Relaxed surfaces of PbCd2Ti10B16 (Immm)

Miller indices refer to the conventional cell with roughly a = 3.2 Å, b = 3.0 Å, c = 62.0 Å. A slab's termination, or an adsorbate's site, needn't be the most stable one. Unless it was free, the lattice is the bulk crystal's, which may come from another functional.

A (001) slab (32 B, 4 Cd, 2 Pb and 20 Ti atoms), relaxed in r2SCAN:
58
Lattice="4.423 0 0 0.2739 4.4146 0 0 0 46.641" pbc="T T F"
Pb 0 0 8.224
Cd 2.212 0 10.172
Cd 0.137 2.207 10.172
Ti 0 0 12.09
Ti 2.348 2.207 12.134
B 2.212 0 12.886
B 0.137 2.207 12.886
B 1.172 1.101 13.754
B 3.525 3.313 13.754
Ti 3.386 1.103 14.628
Ti 1.311 3.311 14.628
B 1.173 1.103 15.522
B 3.524 3.312 15.522
B 2.212 0 16.389
B 0.137 2.207 16.389
Ti 0 0 17.259
Ti 2.348 2.207 17.259
B 2.212 0 18.135
B 0.137 2.207 18.135
B 1.175 1.104 19.006
B 3.522 3.31 19.006
Ti 3.386 1.104 19.889
Ti 1.311 3.311 19.889
B 1.174 1.104 20.765
B 3.523 3.311 20.765
B 2.212 0 21.682
B 0.137 2.207 21.681
Ti 0 0 22.448
Ti 2.348 2.207 22.447
Ti 2.212 0 24.193
Ti 0.137 2.207 24.193
B 0 0 24.96
B 2.348 2.207 24.959
B 3.386 1.104 25.876
B 1.311 3.311 25.876
Ti 1.174 1.104 26.752
Ti 3.523 3.311 26.752
B 3.385 1.103 27.635
B 1.312 3.311 27.635
B 0 0 28.506
B 2.348 2.207 28.506
Ti 2.212 0 29.382
Ti 0.137 2.207 29.382
B 0 0 30.252
B 2.348 2.207 30.252
B 3.387 1.105 31.119
B 1.31 3.31 31.119
Ti 1.174 1.104 32.012
Ti 3.523 3.311 32.012
B 3.388 1.106 32.887
B 1.309 3.309 32.887
B 0 0 33.755
B 2.348 2.207 33.755
Ti 2.212 0 34.507
Ti 0.137 2.207 34.551
Cd 0 0 36.469
Cd 2.348 2.207 36.469
Pb 0.137 2.207 38.417

A (001) slab (16 B, 2 Cd, 1 Pb and 10 Ti atoms), relaxed in r2SCAN with the first 23 atoms held:
29
Lattice="3.0292 0 0 0 3.2229 0 0 0 43.9809" pbc="T T F"
Ti 0 0 12.079
B 1.515 1.611 12.894
B 0 1.611 13.748
Ti 1.515 0 14.627
B 0 1.611 15.522
B 1.515 1.611 16.388
Ti 0 0 17.261
B 1.515 1.611 18.136
B 0 1.611 19.006
Ti 1.515 0 19.888
B 0 1.611 20.766
B 1.515 1.611 21.682
Ti 0 0 22.448
Ti 1.515 1.611 24.193
B 0 0 24.959
B 1.515 0 25.875
Ti 0 1.611 26.753
B 1.515 0 27.635
B 0 0 28.505
Ti 1.515 1.611 29.38
B 0 0 30.253
B 1.515 0 31.119
Ti 0 1.611 32.014
Pb 0 0 7.469
Cd 1.515 1.611 9.964
B 1.515 0 32.891
B 0 0 33.752
Ti 1.515 1.611 34.559
Cd 0 0 36.516
